Relaxed structures from a DFT study of these cases:
- tetrakis(dimethylamido)hafnium adsorbed on a full inhibitor layer of trimethoxy(propyl)silane (bound by Si(nPr)(OMe)3 + H* → SiC5H13O2* + CH4O; 2.0 per nm²) on amorphous WO3 with 4.1 OH per nm² (a model of tungsten's native oxide)
- the reaction O-H* + Hf(NMe2)4 → O-Hf(NMe2)3* + HNMe2 (Hf(NMe2)4 = tetrakis(dimethylamido)hafnium) at a full inhibitor layer of trimethoxy(propyl)silane (bound by Si(nPr)(OMe)3 + H* → SiC5H13O2* + CH4O; 2.0 per nm²) on amorphous WO3 with 4.1 OH per nm² (a model of tungsten's native oxide)
- the reaction O-[C5H13O2Si]* + Hf(NMe2)4 → O-Hf(NMe2)3* + [C5H13O2Si]NMe2 (Hf(NMe2)4 = tetrakis(dimethylamido)hafnium) at a full inhibitor layer of trimethoxy(propyl)silane (bound by Si(nPr)(OMe)3 + H* → SiC5H13O2* + CH4O; 2.0 per nm²) on amorphous WO3 with 4.1 OH per nm² (a model of tungsten's native oxide)
- tetrakis(dimethylamido)hafnium adsorbed on a full inhibitor layer of trimethoxy(propyl)silane (bound by Si(nPr)(OMe)3 + H* → SiC5H13O2* + CH4O; 2.0 per nm²), less one molecule per cell, on amorphous WO3 with 4.1 OH per nm² (a model of tungsten's native oxide)
- the reaction O-H* + Hf(NMe2)4 → O-Hf(NMe2)3* + HNMe2 (Hf(NMe2)4 = tetrakis(dimethylamido)hafnium) at a full inhibitor layer of trimethoxy(propyl)silane (bound by Si(nPr)(OMe)3 + H* → SiC5H13O2* + CH4O; 2.0 per nm²), less one molecule per cell, on amorphous WO3 with 4.1 OH per nm² (a model of tungsten's native oxide)
- the reaction O-[C5H13O2Si]* + Hf(NMe2)4 → O-Hf(NMe2)3* + [C5H13O2Si]NMe2 (Hf(NMe2)4 = tetrakis(dimethylamido)hafnium) at a full inhibitor layer of trimethoxy(propyl)silane (bound by Si(nPr)(OMe)3 + H* → SiC5H13O2* + CH4O; 2.0 per nm²), less one molecule per cell, on amorphous WO3 with 4.1 OH per nm² (a model of tungsten's native oxide)
- the reaction Hf(NMe2)4 → HfC8H24N4(H2)* (in which the surface's O-H bond parts, with what it took from the surface in brackets; Hf(NMe2)4 = tetrakis(dimethylamido)hafnium) at a full inhibitor layer of trimethoxy(propyl)silane (bound by Si(nPr)(OMe)3 + H* → SiC5H13O2* + CH4O; 2.0 per nm²), less one molecule per cell, on amorphous WO3 with 4.1 OH per nm² (a model of tungsten's native oxide)

They can include metastable forms and reference structures, such as a clean host or a free molecule. Learned potentials proposed many of the starting structures, and made any amorphous part.

A slab (C18H54HfN4O79Si2W24), relaxed in r2SCAN+rVV10 with the first 41 atoms held:
182
Lattice="13 0 0 -6.5 11.2583 0 0 0 32.5" pbc="T T F"
O 9.265 6.312 6
O 4.03 7.802 6.834
O 5.083 1.396 6.901
O 6.802 7.093 6.996
W 8.525 6.497 7.505
O 9.619 2.319 7.848
W 5.19 7.299 7.954
O -4.59 11.031 8.09
O 8.461 4.839 8.161
O -3.351 7.589 8.39
W 5.209 1.922 8.495
O -0.436 8.037 8.541
O 4.078 3.421 8.591
O 6.772 2.964 8.651
O 0 2.267 8.779
O 4.562 5.848 8.786
O 1.914 5.646 9.039
W 8.707 3.062 9.056
O 5.324 8.605 9.173
O 6.236 0.538 9.312
O -2.498 9.727 9.434
O 3.776 1.086 9.534
O 7.17 6.813 9.628
W -1.751 8.041 9.59
W 3.143 4.679 9.686
W -3.952 10.958 9.659
O -5.116 9.355 10.006
O -2.032 6.262 10.066
O 8.383 1.628 10.191
O 9.856 3.882 10.182
O 2.038 3.284 10.321
W 0.402 2.379 10.408
O 1.269 0.734 10.642
W 6.707 8.163 10.662
O -0.513 4.042 10.75
W 7.045 0.512 11.014
O 11.819 1.503 11.228
O 2.555 7.682 11.188
O 1.342 10.29 11.179
O 3.686 5.254 11.291
O -0.996 8.367 11.286
O 5.669 9.826 11.31
W -1.927 4.949 11.434
O 5.261 7.299 11.634
O 5.39 0.171 11.765
O -3.487 10.368 11.788
O 9.235 5.728 11.974
O 7.732 7.882 12.2
W 5.098 11.234 12.202
O -1.002 6.105 12.434
W 3.578 7.044 12.374
O 7.287 1.647 12.539
O 3.244 1.658 12.581
O 3.437 11.001 12.712
O 0.58 2.638 12.782
O 10.6 3.747 12.787
W 3.886 0.131 12.945
W -0.697 8.197 13.173
W 8.791 6.796 13.334
O -2.712 7.737 13.294
O 1.024 8.794 13.278
O 2.281 6.086 13.524
O 3.607 8.473 13.552
O -1.36 9.708 13.736
O 6.077 11.226 13.658
O 4.583 5.842 14.037
O 7.23 5.923 14.011
O 5.294 0.978 14.24
W 6.81 1.907 14.35
O 2.575 3.535 14.294
O 6.149 3.52 14.271
W 2.384 9.797 14.391
O 7.914 0.022 14.483
O 8.694 2.886 14.54
W 0.745 3.121 14.454
O 9.701 5.478 14.536
O -3.708 10.917 14.532
O -0.733 4.181 14.641
W 10.241 3.719 14.686
O 11.032 1.874 14.8
H -0.713 6.249 14.791
O -0.531 7.204 14.756
O -4.698 8.163 14.882
W 2.992 5.245 15.057
O 3.955 10.515 15.314
W 6.031 5.522 15.361
O 0.524 1.672 15.473
W -4.634 9.782 15.613
W 11.796 0.461 15.69
O 1.848 8.944 15.784
O 1.334 4.491 15.97
O 4.397 4.601 16.054
H 2.225 7.51 16.104
O 6.699 10.378 16.059
O 6.984 1.855 16.243
O 2.713 6.64 16.208
O 5.965 6.996 16.204
H -1.292 10.712 16.336
O 10.433 3.921 16.544
H 0.607 4.966 16.46
H 7.156 3.608 16.551
O 7.089 4.587 16.581
H -0.391 9.214 16.586
H 4.276 1.9 16.662
H 9.077 6.457 17.017
O -3.765 9.638 17.069
C -0.75 10.118 17.078
O 11.466 0.874 17.305
O -0.645 5.519 17.336
O 0.374 10.822 17.605
C 4.19 1.784 17.747
H 4.006 8.839 17.651
Si 6.858 1.181 17.759
Si -2.157 4.96 17.761
H -0.256 7.476 17.935
H -1.438 9.853 17.883
H 3.638 0.867 17.969
C -3.361 6.347 17.951
H -2.779 7.274 18.047
H 3.639 2.64 18.137
H 1.07 6.312 18.169
C -0.009 6.457 18.232
H 2.959 10.191 18.159
H 4.312 5.277 18.251
H 2.402 8.534 18.335
H 9.207 1.478 18.367
O 5.466 1.755 18.378
H 7.193 7.639 18.4
C 3.291 9.177 18.418
C 8.247 1.728 18.834
H 8.218 2.824 18.887
H -0.064 3.494 18.974
H 2.17 4.371 19.03
H 8.027 5.359 19
C 8.67 6.234 19.137
H 11.704 2.238 19.205
O -2.031 4.175 19.172
H 5.128 6.521 19.201
H 5.795 9.71 19.193
C 4.521 5.616 19.274
H -0.322 6.288 19.264
C 7.811 7.483 19.288
H -4.567 8.372 19.419
C -0.997 3.245 19.491
H 5.126 4.83 19.755
N 3.853 9.104 19.754
H 0.403 9.556 19.762
H 4.748 11.012 19.758
C 5.005 9.955 19.919
C 2.454 4.701 20.045
N 3.294 5.872 20.004
H 9.238 6.059 20.056
H 8.33 0.058 20.202
H 7.146 7.406 20.151
H -0.94 8.477 20.182
C 8.17 1.14 20.252
H 2.962 3.848 20.522
H -0.827 3.287 20.567
H 1.53 4.895 20.597
C -0.036 8.972 20.573
H 7.16 1.284 20.652
H 10.203 1.55 20.874
Hf 2.915 7.697 20.858
H 5.415 9.847 20.925
N 0.912 8.011 21.089
C 9.184 1.756 21.206
H 9.067 2.841 21.256
H -0.372 9.673 21.352
H -0.496 6.523 21.663
H 5.388 6.446 22.111
C 0.312 7.143 22.085
H 9.075 1.351 22.215
H 1.057 6.46 22.513
N 3.808 7.704 22.685
H -0.118 7.713 22.922
C 5.025 6.983 22.991
H 5.824 7.66 23.327
H 2.367 8.939 23.583
H 4.869 6.242 23.79
C 3.288 8.408 23.838
H 4.006 9.15 24.217
H 3.063 7.722 24.669

A slab (C18H54HfN4O79Si2W24), relaxed in r2SCAN+rVV10 with the first 41 atoms held:
182
Lattice="13 0 0 -6.5 11.2583 0 0 0 32.5" pbc="T T F"
O 9.265 6.312 6
O 4.03 7.802 6.834
O 5.083 1.396 6.901
O 6.802 7.093 6.996
W 8.525 6.497 7.505
O 9.619 2.319 7.848
W 5.19 7.299 7.954
O -4.59 11.031 8.09
O 8.461 4.839 8.161
O -3.351 7.589 8.39
W 5.209 1.922 8.495
O -0.436 8.037 8.541
O 4.078 3.421 8.591
O 6.772 2.964 8.651
O 0 2.267 8.779
O 4.562 5.848 8.786
O 1.914 5.646 9.039
W 8.707 3.062 9.056
O 5.324 8.605 9.173
O 6.236 0.538 9.312
O -2.498 9.727 9.434
O 3.776 1.086 9.534
O 7.17 6.813 9.628
W -1.751 8.041 9.59
W 3.143 4.679 9.686
W -3.952 10.958 9.659
O -5.116 9.355 10.006
O -2.032 6.262 10.066
O 8.383 1.628 10.191
O 9.856 3.882 10.182
O 2.038 3.284 10.321
W 0.402 2.379 10.408
O 1.269 0.734 10.642
W 6.707 8.163 10.662
O -0.513 4.042 10.75
W 7.045 0.512 11.014
O 11.819 1.503 11.228
O 2.555 7.682 11.188
O 1.342 10.29 11.179
O 3.686 5.254 11.291
O -0.996 8.367 11.286
O 5.668 9.827 11.306
W -1.927 4.95 11.433
O 5.262 7.3 11.636
O 5.388 0.172 11.764
O -3.488 10.369 11.789
O 9.234 5.727 11.976
O 7.733 7.878 12.198
W 5.103 11.234 12.204
O -1.003 6.105 12.433
W 3.578 7.044 12.374
O 7.286 1.649 12.537
O 3.243 1.659 12.589
O 3.443 11 12.713
O 0.586 2.642 12.782
O 10.597 3.746 12.781
W 3.887 0.131 12.947
W -0.695 8.196 13.173
W 8.789 6.793 13.336
O -2.711 7.73 13.306
O 1.025 8.793 13.279
O 2.284 6.091 13.53
O 3.608 8.474 13.55
O -1.364 9.706 13.733
O 6.091 11.215 13.656
O 7.233 5.916 14.017
O 4.584 5.852 14.052
O 5.296 0.972 14.24
W 6.809 1.906 14.347
O 2.575 3.543 14.314
O 6.141 3.516 14.27
W 2.388 9.8 14.388
O 7.916 0.024 14.483
O 8.692 2.879 14.54
W 0.744 3.132 14.453
O 9.701 5.471 14.542
O -3.704 10.916 14.539
O -0.736 4.187 14.633
W 10.24 3.714 14.68
O 11.04 1.867 14.763
H -0.732 6.257 14.805
O -0.525 7.207 14.757
O -4.717 8.171 14.866
W 2.99 5.257 15.069
O 3.96 10.516 15.312
W 6.034 5.52 15.369
O 0.523 1.682 15.471
W -4.636 9.781 15.612
W 11.797 0.468 15.679
O 1.854 8.951 15.784
O 1.319 4.513 15.973
O 4.391 4.61 16.067
H 2.229 7.526 16.11
O 6.704 10.392 16.071
O 6.975 1.851 16.242
O 2.711 6.653 16.22
O 5.991 6.989 16.22
H -1.269 10.705 16.339
H 0.596 5 16.446
H 7.122 3.577 16.544
O 10.454 3.88 16.536
O 7.071 4.557 16.581
H -0.383 9.202 16.612
H 4.292 1.885 16.68
O -3.763 9.604 17.063
C -0.732 10.117 17.09
H 9.207 6.549 17.188
O 11.456 0.906 17.285
O -0.705 5.569 17.334
H 4.068 8.875 17.598
O 0.4 10.818 17.605
Si 6.876 1.177 17.76
C 4.208 1.771 17.766
Si -2.142 4.866 17.798
H -1.422 9.872 17.901
H 3.652 0.857 17.99
H -0.366 7.507 18.009
C 9.474 6.035 18.119
H 1.016 6.391 18.127
H 3.059 10.248 18.123
H 3.661 2.631 18.156
H 4.548 5.409 18.249
C -0.064 6.488 18.245
H 9.229 1.569 18.291
H 8.608 5.399 18.345
H 2.482 8.602 18.336
O 5.485 1.737 18.395
C 3.384 9.231 18.383
C 8.278 1.744 18.808
H 0.136 3.548 18.836
H 7.833 8.116 18.821
H 8.19 2.835 18.906
H 2.362 4.508 18.912
H -2.651 7.844 18.913
H 5.918 9.721 19.059
H -0.939 2.177 19.174
O -1.876 4.02 19.154
C -3.329 7.055 19.249
C 4.726 5.701 19.293
H -0.322 6.26 19.282
H 5.347 6.601 19.278
C -0.729 3.217 19.42
C 8.347 7.677 19.678
N 3.987 9.165 19.7
H 4.931 11.048 19.673
H 5.303 4.888 19.762
H 0.522 9.569 19.768
C 5.166 9.985 19.82
C 2.617 4.787 19.95
N 3.476 5.943 19.988
H 8.514 0.03 20.099
H -2.855 6.576 20.113
H 7.689 6.919 20.109
C 8.304 1.099 20.202
H -0.801 8.508 20.282
H 3.094 3.905 20.407
H -4.507 8.463 20.422
H -0.493 3.304 20.481
H 1.679 4.976 20.48
C 0.122 9.008 20.614
H 7.313 1.176 20.661
H 10.344 1.62 20.704
Hf 3.09 7.763 20.843
H 5.615 9.86 20.807
C 9.342 1.727 21.122
N 1.089 8.054 21.107
H 9.157 2.796 21.253
H -0.172 9.731 21.391
H -0.293 6.571 21.749
H 9.336 1.253 22.106
H 5.595 6.522 22.08
C 0.528 7.197 22.135
H 1.29 6.518 22.542
N 4.033 7.804 22.646
C 5.251 7.086 22.951
H 0.129 7.775 22.982
H 6.06 7.768 23.252
H 2.621 9.084 23.527
H 5.106 6.369 23.774
C 3.539 8.548 23.784
H 4.272 9.292 24.13
H 3.317 7.89 24.639

A slab (C18H54HfN4O79Si2W24), relaxed in r2SCAN+rVV10 with the first 41 atoms held:
182
Lattice="13 0 0 -6.5 11.2583 0 0 0 32.5" pbc="T T F"
O 9.265 6.312 6
O 4.03 7.802 6.834
O 5.083 1.396 6.901
O 6.802 7.093 6.996
W 8.525 6.497 7.505
O 9.619 2.319 7.848
W 5.19 7.299 7.954
O -4.59 11.031 8.09
O 8.461 4.839 8.161
O -3.351 7.589 8.39
W 5.209 1.922 8.495
O -0.436 8.037 8.541
O 4.078 3.421 8.591
O 6.772 2.964 8.651
O 0 2.267 8.779
O 4.562 5.848 8.786
O 1.914 5.646 9.039
W 8.707 3.062 9.056
O 5.324 8.605 9.173
O 6.236 0.538 9.312
O -2.498 9.727 9.434
O 3.776 1.086 9.534
O 7.17 6.813 9.628
W -1.751 8.041 9.59
W 3.143 4.679 9.686
W -3.952 10.958 9.659
O -5.116 9.355 10.006
O -2.032 6.262 10.066
O 8.383 1.628 10.191
O 9.856 3.882 10.182
O 2.038 3.284 10.321
W 0.402 2.379 10.408
O 1.269 0.734 10.642
W 6.707 8.163 10.662
O -0.513 4.042 10.75
W 7.045 0.512 11.014
O 11.819 1.503 11.228
O 2.555 7.682 11.188
O 1.342 10.29 11.179
O 3.686 5.254 11.291
O -0.996 8.367 11.286
O 5.667 9.826 11.309
W -1.928 4.949 11.434
O 5.26 7.299 11.633
O 5.389 0.17 11.763
O -3.486 10.368 11.785
O 9.234 5.728 11.973
O 7.734 7.884 12.199
W 5.098 11.234 12.202
O -1.002 6.104 12.433
W 3.577 7.045 12.375
O 7.289 1.645 12.539
O 3.243 1.66 12.576
O 3.437 11.003 12.712
O 0.576 2.638 12.781
O 10.6 3.748 12.788
W 3.885 0.134 12.942
W -0.698 8.199 13.174
W 8.792 6.797 13.334
O -2.711 7.738 13.29
O 1.024 8.792 13.282
O 2.278 6.088 13.523
O 3.605 8.476 13.551
O -1.365 9.708 13.738
O 6.078 11.224 13.657
O 4.579 5.842 14.033
O 7.227 5.928 14.009
O 5.291 0.981 14.236
W 6.806 1.911 14.348
O 2.57 3.538 14.288
O 6.147 3.524 14.263
W 2.384 9.801 14.394
O 7.916 0.026 14.484
O 8.694 2.882 14.543
W 0.742 3.123 14.453
O 9.7 5.478 14.535
O -3.711 10.921 14.527
O -0.734 4.186 14.641
W 10.24 3.719 14.688
O 11.033 1.875 14.802
H -0.709 6.246 14.783
O -0.533 7.203 14.756
O -4.692 8.164 14.884
W 2.987 5.246 15.056
O 3.955 10.521 15.315
W 6.027 5.527 15.356
O 0.528 1.671 15.471
W -4.628 9.785 15.612
W 11.801 0.462 15.689
O 1.85 8.947 15.787
O 1.335 4.487 15.974
O 4.394 4.602 16.049
H 2.222 7.513 16.103
O 6.704 10.378 16.059
O 6.971 1.858 16.237
O 2.707 6.641 16.206
O 5.96 7 16.199
H -1.264 10.726 16.369
H 7.146 3.611 16.545
O 10.431 3.921 16.545
H 0.613 4.956 16.474
O 7.083 4.589 16.577
H -0.362 9.231 16.631
H 4.295 1.91 16.69
H 9.075 6.458 17.003
O -3.751 9.648 17.064
C -0.722 10.137 17.116
O 11.478 0.876 17.305
O -0.645 5.494 17.372
H 4.127 8.803 17.633
O 0.402 10.846 17.639
Si 6.887 1.207 17.768
C 4.22 1.803 17.777
Si -2.172 4.957 17.771
C -3.367 6.355 17.94
H -0.276 7.462 17.946
H -1.411 9.878 17.922
H 3.68 0.882 18.012
H -2.783 7.28 18.031
H 9.233 1.589 18.098
H 3.054 10.14 18.125
H 3.665 2.657 18.166
H 1.06 6.312 18.2
H 4.336 5.197 18.262
C -0.02 6.449 18.258
H 2.518 8.474 18.295
O 5.503 1.793 18.397
H 7.175 7.646 18.372
C 3.396 9.13 18.39
C 8.353 1.777 18.727
H 8.287 2.869 18.82
H -0.19 3.33 18.976
H 2.141 4.346 19.018
H 8.017 5.375 18.992
C 8.658 6.252 19.123
O -2.093 4.172 19.185
H 5.179 6.396 19.244
H 5.868 9.733 19.203
H 11.494 2.192 19.32
C 4.538 5.513 19.293
H -0.335 6.29 19.291
C 7.795 7.5 19.261
H -4.586 8.392 19.384
C -1.122 3.189 19.534
N 3.938 9.066 19.734
H 5.105 4.7 19.775
H 0.58 9.6 19.777
H 4.779 10.997 19.776
C 5.064 9.946 19.924
H 8.684 0.069 20.017
C 2.429 4.664 20.036
N 3.309 5.806 20.007
H 9.222 6.086 20.045
C 8.561 1.153 20.114
H 7.13 7.429 20.126
H -0.812 8.578 20.177
H 9.502 1.528 20.528
H 2.906 3.795 20.515
H -0.914 3.283 20.6
H 1.509 4.887 20.582
C 0.111 9.028 20.58
H 6.478 1.056 20.737
Hf 3.002 7.651 20.839
H 5.467 9.832 20.932
C 7.43 1.46 21.088
N 1.01 8.02 21.093
H 7.301 2.539 21.205
H -0.201 9.734 21.364
H -0.47 6.617 21.696
H 7.634 1.035 22.073
C 0.375 7.197 22.104
H 5.254 6.069 22.298
H 1.087 6.481 22.534
N 3.906 7.633 22.659
H -0.018 7.8 22.937
C 4.968 6.756 23.098
H 2.682 9.198 23.347
H 5.863 7.321 23.398
C 3.489 8.549 23.701
H 4.663 6.15 23.965
H 4.317 9.196 24.027
H 3.122 8.016 24.592

A slab (C10H30O79Si2W24), relaxed in r2SCAN+rVV10 with the first 41 atoms held:
145
Lattice="13 0 0 -6.5 11.2583 0 0 0 30" pbc="T T F"
O 9.265 6.312 6
O 4.03 7.802 6.834
O 5.083 1.396 6.901
O 6.802 7.093 6.995
W 8.525 6.497 7.505
O 9.619 2.319 7.848
W 5.19 7.299 7.954
O -4.59 11.031 8.09
O 8.461 4.839 8.161
O -3.351 7.589 8.39
W 5.209 1.922 8.495
O -0.436 8.037 8.541
O 4.078 3.421 8.591
O 6.772 2.964 8.651
O 0 2.267 8.779
O 4.562 5.848 8.786
O 1.914 5.646 9.039
W 8.707 3.062 9.056
O 5.324 8.605 9.173
O 6.236 0.538 9.312
O -2.498 9.727 9.434
O 3.776 1.086 9.534
O 7.17 6.813 9.628
W -1.751 8.041 9.59
W 3.143 4.679 9.686
W -3.952 10.958 9.659
O -5.116 9.355 10.006
O -2.032 6.262 10.066
O 8.383 1.628 10.191
O 9.856 3.882 10.182
O 2.038 3.284 10.321
W 0.402 2.379 10.408
O 1.269 0.734 10.642
W 6.707 8.163 10.662
O -0.513 4.042 10.75
W 7.045 0.512 11.014
O 11.819 1.503 11.228
O 2.555 7.682 11.188
O 1.342 10.29 11.179
O 3.686 5.254 11.291
O -0.996 8.367 11.286
O 5.667 9.827 11.301
W -1.93 4.949 11.439
O 5.261 7.298 11.633
O 5.387 0.175 11.754
O -3.489 10.378 11.778
O 9.237 5.729 11.983
O 7.737 7.878 12.197
W 5.102 11.232 12.203
O -1.003 6.102 12.437
W 3.575 7.046 12.378
O 7.284 1.645 12.539
O 3.252 1.677 12.563
O 3.443 10.993 12.715
O 0.601 2.649 12.773
O 10.596 3.742 12.78
W 3.883 0.148 12.935
W -0.7 8.2 13.174
W 8.786 6.796 13.343
O -2.706 7.723 13.314
O 1.02 8.789 13.289
O 2.291 6.08 13.521
O 3.599 8.474 13.551
O 6.096 11.21 13.648
O -1.367 9.718 13.712
O 7.242 5.91 14.025
O 4.591 5.843 14.052
O 5.288 0.977 14.228
O 2.586 3.539 14.337
O 6.14 3.521 14.277
W 6.803 1.909 14.352
W 0.751 3.138 14.445
W 2.382 9.801 14.4
O 7.916 0.027 14.476
O 8.687 2.883 14.543
O 9.708 5.466 14.55
O -3.723 10.943 14.51
O -0.743 4.17 14.628
O 11.028 1.85 14.743
W 10.239 3.712 14.686
O -0.525 7.229 14.77
H -0.837 6.317 14.882
O -4.705 8.18 14.867
W 3 5.266 15.077
O 3.955 10.511 15.309
W 6.036 5.52 15.38
O 0.518 1.691 15.463
W -4.643 9.804 15.591
W 11.788 0.467 15.673
O 1.841 8.957 15.796
O 1.305 4.547 15.953
O 4.394 4.63 16.09
H 2.238 7.554 16.115
O 6.696 10.396 16.057
O 6.967 1.837 16.24
O 2.714 6.673 16.2
O 5.992 7.001 16.205
H -1.38 10.75 16.347
H 0.592 5.059 16.408
O 10.468 3.831 16.539
H -0.51 9.218 16.474
H 7.124 3.585 16.573
O 7.078 4.565 16.597
H 4.318 1.961 16.791
O -3.767 9.679 17.042
C -0.813 10.107 17.026
H 8.832 6.428 17.058
O 11.452 0.906 17.278
O -0.797 5.626 17.275
H 0.239 7.381 17.52
O 0.354 10.755 17.523
Si 6.913 1.102 17.74
H 0.343 2.781 17.775
C 4.276 1.805 17.874
Si -1.944 4.584 17.889
H -1.46 9.818 17.855
H -3.14 7.451 18.033
H 3.704 0.898 18.085
H 9.206 1.867 18.077
C -0.218 6.617 18.146
C 9.101 6.666 18.092
H 3.771 2.663 18.32
O 5.577 1.713 18.443
H 7.467 8.082 18.359
C 8.399 1.533 18.739
C 0.052 2.964 18.811
C 9.68 5.422 18.775
H 0.544 6.163 18.783
H 7.09 6.432 18.85
H -0.985 7.082 18.768
C 7.877 7.189 18.832
O -1.242 3.548 18.911
H 8.889 4.671 18.893
H 2.734 10.82 18.983
H 0.035 2.01 19.335
H 0.791 3.619 19.28
H 8.137 2.396 19.364
C 8.915 0.388 19.624
H -2.991 5.662 19.792
H 10.885 1.218 19.909
H 8.13 7.441 19.865
H 1.597 11.254 20.238
C 10.067 0.83 20.515
H 10.445 0.001 21.117
H 9.753 1.626 21.194

A slab (C10H30O79Si2W24), relaxed in r2SCAN+rVV10 with the first 41 atoms held:
145
Lattice="13 0 0 -6.5 11.2583 0 0 0 30" pbc="T T F"
O 9.265 6.312 6
O 4.03 7.802 6.834
O 5.083 1.396 6.901
O 6.802 7.093 6.995
W 8.525 6.497 7.505
O 9.619 2.319 7.848
W 5.19 7.299 7.954
O -4.59 11.031 8.09
O 8.461 4.839 8.161
O -3.351 7.589 8.39
W 5.209 1.922 8.495
O -0.436 8.037 8.541
O 4.078 3.421 8.591
O 6.772 2.964 8.651
O 0 2.267 8.779
O 4.562 5.848 8.786
O 1.914 5.646 9.039
W 8.707 3.062 9.056
O 5.324 8.605 9.173
O 6.236 0.538 9.312
O -2.498 9.727 9.434
O 3.776 1.086 9.534
O 7.17 6.813 9.628
W -1.751 8.041 9.59
W 3.143 4.679 9.686
W -3.952 10.958 9.659
O -5.116 9.355 10.006
O -2.032 6.262 10.066
O 8.383 1.628 10.191
O 9.856 3.882 10.182
O 2.038 3.284 10.321
W 0.402 2.379 10.408
O 1.269 0.734 10.642
W 6.707 8.163 10.662
O -0.513 4.042 10.75
W 7.045 0.512 11.014
O 11.819 1.503 11.228
O 2.555 7.682 11.188
O 1.342 10.29 11.179
O 3.686 5.254 11.291
O -0.996 8.367 11.286
O 5.671 9.824 11.31
W -1.93 4.948 11.437
O 5.259 7.3 11.635
O 5.387 0.171 11.76
O -3.487 10.37 11.783
O 9.236 5.725 11.969
O 7.735 7.879 12.194
W 5.098 11.233 12.201
O -1.001 6.103 12.433
W 3.574 7.048 12.38
O 7.285 1.647 12.536
O 3.241 1.658 12.586
O 3.439 11.005 12.708
O 0.59 2.648 12.78
O 10.601 3.745 12.785
W 3.885 0.131 12.945
W -0.699 8.196 13.174
W 8.791 6.791 13.333
O -2.711 7.733 13.289
O 1.023 8.791 13.291
O 2.282 6.086 13.522
O 3.601 8.478 13.555
O -1.361 9.708 13.731
O 6.077 11.233 13.656
O 4.58 5.84 14.036
O 7.229 5.91 13.993
O 5.293 0.973 14.234
W 6.804 1.911 14.348
O 2.583 3.542 14.315
O 6.134 3.52 14.267
W 2.379 9.8 14.406
O 7.917 0.028 14.478
O 8.687 2.891 14.537
W 0.75 3.132 14.454
O 9.702 5.477 14.533
O -3.704 10.909 14.533
O -0.737 4.18 14.637
W 10.24 3.716 14.69
O 11.024 1.874 14.809
H -0.733 6.252 14.797
O -0.537 7.204 14.758
O -4.7 8.155 14.871
W 2.991 5.261 15.071
O 3.957 10.519 15.312
W 6.032 5.527 15.354
O 0.522 1.682 15.468
W -4.634 9.772 15.608
W 11.799 0.462 15.691
O 1.84 8.966 15.807
O 1.321 4.517 15.965
O 6.704 10.381 16.046
O 4.396 4.637 16.078
H 2.211 7.542 16.12
O 6.975 1.852 16.235
O 2.702 6.669 16.195
O 5.989 7.014 16.172
H 0.593 4.997 16.446
H -1.369 10.756 16.365
O 10.433 3.923 16.544
H -0.461 9.25 16.51
H 7.149 3.609 16.55
O 7.093 4.588 16.567
H 4.271 1.963 16.698
H 9.051 6.432 17.028
O -3.774 9.618 17.068
C -0.8 10.13 17.058
O 11.482 0.865 17.31
O -0.668 5.561 17.319
O 0.341 10.807 17.578
Si 6.859 1.162 17.75
C 4.203 1.822 17.782
Si -2.162 4.965 17.763
H -0.22 7.531 17.806
H -1.459 9.825 17.872
H 3.645 0.905 17.991
C -3.403 6.312 17.971
H -2.856 7.254 18.108
H 3.668 2.674 18.203
H 1.018 6.328 18.227
C -0.053 6.528 18.196
H 9.201 1.222 18.357
O 5.489 1.765 18.387
H 7.067 7.436 18.358
H 8.421 2.741 18.735
C 8.29 1.654 18.789
H 0.019 3.633 19.045
H 8.031 5.207 18.971
H -1.142 2.288 19.128
C 8.608 6.122 19.13
O -1.994 4.177 19.166
H -0.458 6.452 19.208
C 7.659 7.305 19.266
H 8.214 8.231 19.439
C -0.922 3.291 19.489
H 9.165 5.977 20.06
H 6.968 7.163 20.099
H 7.992 0.139 20.302
C 8.145 1.222 20.256
H -0.818 3.276 20.573
H 10.257 1.109 20.715
H 7.246 1.678 20.679
C 9.359 1.603 21.092
H 9.533 2.681 21.052
H 9.231 1.316 22.138
